Relaxed point defects in V5SiC2 (I4/mcm)

Each is one defect in a periodic cell, named by the atoms that it adds and removes. Nearby atoms may have rearranged, and its site needn't be the most stable one. Unless it was free, the lattice is the bulk crystal's, which may come from another functional.

Ag in place of one V atom (AgC20Si10V49), relaxed in r2SCAN:
80
Lattice="8.5505 2.8502 -5.2182 -2.8502 8.5505 -5.2182 -2.8502 8.5505 5.2182" pbc="T T T"
V 3.746 10.503 -9.043
V 6.569 7.672 -6.64
V 4.798 9.457 -6.612
V 1.953 10.513 -6.612
V 3.744 12.294 -6.623
V 5.682 5.701 -5.224
C 2.023 6.544 -5.205
C -0.827 7.712 -5.218
C 4.863 7.731 -5.218
V 2.852 8.558 -5.216
C 0.839 9.391 -5.223
C 3.682 10.574 -5.223
V -0.016 11.409 -5.225
V 5.699 11.396 -5.219
C 2.008 12.233 -5.228
C 4.865 13.416 -5.212
V 2.846 14.25 -5.223
C 0.835 15.086 -5.226
C 3.678 16.269 -5.214
C 2.014 17.929 -5.217
V 7.601 4.748 -3.873
V 6.59 7.671 -3.856
V -0.882 9.439 -3.858
V 4.803 3.741 -3.823
V 1.962 4.814 -3.816
V -1.957 6.594 -3.827
V 3.749 6.599 -3.82
V 0.89 7.658 -3.827
V 4.809 9.442 -3.832
V 1.962 10.512 -3.832
V 3.741 12.294 -3.839
V 0.903 13.36 -3.847
V -0.887 15.158 -3.843
V 1.954 16.206 -3.828
Ag -1.994 12.257 -3.487
Si 2.846 2.852 -2.606
Si 0.002 5.698 -2.607
Si 5.71 5.709 -2.619
Si -2.84 8.556 -2.618
Si 2.851 8.556 -2.615
Si 0.061 11.38 -2.581
Si 5.698 11.397 -2.621
Si 2.844 14.249 -2.619
Si -2.867 14.312 -2.581
Si 0.001 17.103 -2.611
V 3.753 4.815 -1.411
V 1.962 6.602 -1.412
V -0.888 7.646 -1.392
V 4.799 7.658 -1.398
V 0.909 9.434 -1.384
V 3.75 10.504 -1.392
V 1.968 12.305 -1.383
V 4.814 13.368 -1.411
V 0.901 15.155 -1.386
V -1.942 16.214 -1.383
V 0.888 3.738 -1.35
V -1.953 10.477 -1.342
V -3.772 12.294 -1.344
V -0.845 13.404 -1.324
C 0.845 1.925 -0.101
C -0.922 3.697 -0.103
C 2.043 4.894 -0.063
V 0.006 5.686 -0.007
C -2.016 6.538 -0.007
C 0.834 7.708 -0.004
V 2.854 8.549 -0.003
C -0.83 9.377 0.006
C 2.025 10.568 0.01
V 0.008 11.395 0.005
V 5.696 11.378 -0.01
C -2.004 12.244 -0.002
C 3.674 12.222 -0.02
C 0.839 13.418 0.01
V -2.851 14.254 0.004
V -0.891 7.659 1.386
V 0.895 9.446 1.391
V -1.959 10.511 1.394
V -3.742 12.292 1.393
V -1.968 6.604 3.83
V -0.878 9.419 3.801

Ag in place of one Si atom (AgC20Si9V50), relaxed in r2SCAN:
80
Lattice="8.5505 2.8502 -5.2182 -2.8502 8.5505 -5.2182 -2.8502 8.5505 5.2182" pbc="T T T"
V 6.592 7.656 -6.607
V 4.779 9.378 -6.562
V 1.956 10.508 -6.607
V 3.678 12.322 -6.562
V 5.696 5.707 -5.224
C 2.014 6.528 -5.218
C -0.839 7.707 -5.216
C 4.863 7.71 -5.21
V 2.845 8.542 -5.213
C 0.843 9.382 -5.225
C 3.688 10.556 -5.221
V 0.006 11.404 -5.224
C 2.01 12.238 -5.21
C 4.856 13.413 -5.221
V 2.841 14.256 -5.213
C 0.828 15.087 -5.218
C 3.681 16.258 -5.225
C 2.007 17.94 -5.216
V 7.63 4.873 -3.875
V -1.93 6.528 -3.875
V -0.827 9.47 -3.875
V 0.827 19.031 -3.875
V 4.805 3.744 -3.831
V 1.958 4.807 -3.824
V 3.742 6.594 -3.824
V 0.895 7.657 -3.831
V 6.59 7.662 -3.825
V 4.806 9.443 -3.816
V 1.961 10.511 -3.825
V -1.957 12.296 -3.831
V 3.742 12.295 -3.816
V 0.893 13.359 -3.824
V -0.893 15.143 -3.824
V 1.957 16.205 -3.831
Si 2.853 2.852 -2.609
Si 0.003 5.696 -2.61
Si 5.697 5.704 -2.61
Si 2.848 8.549 -2.609
Ag -2.85 8.55 -2.609
Si 0.004 11.404 -2.61
Si -2.849 14.248 -2.609
Si 2.849 14.253 -2.609
Si -0.004 17.098 -2.61
V 0.897 3.742 -1.392
V 3.741 4.813 -1.392
V 1.96 6.588 -1.392
V 4.803 7.659 -1.392
V 0.894 9.443 -1.389
V 3.741 10.508 -1.404
V -3.742 12.295 -1.389
V 1.959 12.298 -1.392
V -0.887 13.36 -1.392
V 4.808 13.36 -1.404
V 0.887 15.141 -1.392
V -1.959 16.204 -1.392
V -0.827 7.629 -1.343
V -1.929 10.573 -1.343
C 0.843 2.011 0.002
C -0.831 3.693 -0.006
C 2.022 4.864 0
V 0.009 5.695 0.005
C -2.006 6.538 -0.003
C 0.84 7.713 0.008
V 2.844 8.547 -0.005
V -2.85 8.55 0.025
C -0.838 9.395 -0.003
C 2.007 10.569 -0.006
V 0.005 11.41 0.005
C -2.013 12.241 0.008
C 3.689 12.244 0.002
C 0.836 13.423 0
V -2.846 14.245 -0.005
V -0.892 7.657 1.403
V 0.889 9.44 1.394
V -1.956 10.509 1.403
V -3.74 12.289 1.394
Si -2.85 8.55 2.61
V -1.958 6.591 3.814
V -0.891 9.443 3.814
V -2.85 8.55 5.194

Ag in place of one C atom (AgC19Si10V50), relaxed in r2SCAN:
80
Lattice="8.5505 2.8502 -5.2182 -2.8502 8.5505 -5.2182 -2.8502 8.5505 5.2182" pbc="T T T"
V 3.743 10.515 -9.051
V 4.784 13.315 -9.06
Si 5.695 11.394 -7.831
V 6.56 7.684 -6.616
V 4.798 9.465 -6.605
V 1.968 10.502 -6.612
V 3.762 12.306 -6.615
V 5.685 5.7 -5.218
C 2.026 6.529 -5.218
C -0.833 7.692 -5.218
C 4.859 7.726 -5.218
V 2.861 8.55 -5.218
C 0.862 9.329 -5.218
C 3.676 10.587 -5.218
V 0.052 11.232 -5.218
C 2.019 12.22 -5.218
C 4.874 13.429 -5.218
V 2.872 14.256 -5.218
C 0.81 15.061 -5.218
C 3.687 16.271 -5.218
C 2.014 17.921 -5.218
V 2.853 19.917 -5.218
V 4.806 3.752 -3.828
V 1.961 4.81 -3.832
V -1.954 6.583 -3.826
V 3.744 6.596 -3.822
V 0.908 7.644 -3.824
V 6.56 7.684 -3.82
V -0.878 9.397 -3.814
V 4.798 9.465 -3.831
V 1.968 10.502 -3.824
V 3.762 12.306 -3.821
V 1.949 16.199 -3.82
V -2.126 12.12 -3.734
V 1.096 13.327 -3.708
V -0.928 15.348 -3.708
Si 2.839 2.864 -2.578
Si 0.013 5.689 -2.578
Si 5.751 5.727 -2.637
Si 2.878 8.6 -2.633
Si -0.011 11.414 -2.64
Si 5.695 11.394 -2.606
Si -2.837 14.239 -2.641
Si 2.901 14.278 -2.581
Si 0.028 17.15 -2.585
V 0.724 3.569 -1.484
V 3.947 4.776 -1.51
V 1.922 6.798 -1.51
V 4.799 7.649 -1.399
V -0.912 7.674 -1.404
V 0.898 9.468 -1.395
V -1.946 10.496 -1.395
V 3.743 10.515 -1.385
V -3.736 12.301 -1.389
V 1.955 12.302 -1.39
V 4.784 13.315 -1.377
V -0.89 13.36 -1.386
V 0.894 15.147 -1.396
V -1.942 16.195 -1.394
C 0.846 1.954 0
C -0.885 3.697 0
Ag 2.079 4.932 0
V -0.169 5.764 0
C -2.077 6.575 0
C 0.811 7.724 0
V -2.858 8.577 0
V 2.849 8.571 0
C -0.815 9.39 0
C 2.016 10.571 0
V 0.009 11.401 0
C -2.008 12.231 0
C 3.667 12.212 0
C 0.833 13.421 0
V -2.847 14.249 0
V -0.912 7.674 1.404
V 0.898 9.468 1.395
V -1.946 10.496 1.395
V -3.736 12.301 1.389
V -1.954 6.583 3.826
V -0.878 9.397 3.814
